Nb3Ga2C (P4132)

The starting structure is a guess, made by putting other elements into another crystal's structure, and relaxing or resizing it with learned potentials.

How was it computed?
We optimised the atoms and lattice with plane-wave r2SCAN in our DFT code, keeping the symmetry. For comparison we relaxed it with PBEsol (our DFT code) and the machine-learned potential PET-OMAD-S.

Computing times, on virtual CPUs of a shared AMD EPYC server
Method | k-points | One run
r2SCAN (our DFT code) | 3×3×3 | 53 s on 1 CPU
r2SCAN (VASP) | 3×3×3 | not given
PBEsol (our DFT code) | 3×3×3 | 32 s on 1 CPU
r2SCAN+D3(BJ) (our DFT code) | 3×3×3 | 22 s on 1 CPU
HSE06 (VASP) | 2×2×2 | not given
PET-OMAD-S | n/a | under 1 s on 1 CPU
PBEsol+DMFT (w2dynamics) | 6×6×6 | not given
One run is the wall time to compute the 24-atom cell from scratch, at fixed geometry with those k-points, plus any analysis of its bands, orbitals and charges, which differs between methods. Semilocal runs correct the energies, forces and stresses of HSE06 (VASP) for a coarse k-mesh, and a single run's time leaves them out. DMFT's k-points and times are for primitive cells, which can have fewer atoms, and one run covers its bands and all the iterations of its loop.

The formation energy's elemental references include diamond-cubic C.

What does the calculation predict?
Property | Method and value
Formation energy (eV/atom) | r2SCAN gives −0.537, PBEsol gives −0.504, PET-OMAD-S gives −0.477
Volume per atom (Å³) | r2SCAN gives 14.65, PBEsol gives 14.36, PET-OMAD-S gives 14.41
Bulk modulus (GPa) | PBEsol gives 204, PET-OMAD-S gives 180
Shear modulus (GPa) | PBEsol gives 111, PET-OMAD-S gives 94
Debye temperature from elasticity (K) | PBEsol gives 498, PET-OMAD-S gives 460
Highest TO phonon at Γ (cm⁻¹) | PBEsol gives 707, PET-OMAD-S gives 668

It has no band gap in r2SCAN. It has none in HSE06 either. The hybrid HSE06 in our DFT code has no result, as its electronic state failed the program's own checks. The hybrid HISS+SOC in our DFT code has no result, as its electronic state failed the program's own checks. Dynamical mean-field theory (PBEsol+DMFT in w2dynamics; U = 3 eV and J = 0.48 eV on Nb d) describes the paramagnet at 600 K. Such results depend on U and J. The paramagnet is a Fermi liquid. It has a mass enhancement of 1.1 and no large unscreened d moment.

What is known of its stability?
At 0 K, PBEsol finds no imaginary vibration at the zone centre.

Where are the atoms?
Cubic, P4132 (No. 213), with a = 7.058 Å
C 4a (0.375, 0.375, 0.375)
Ga 8c (0.069, 0.069, 0.069)
Nb 12d (0.125, 0.205, 0.455)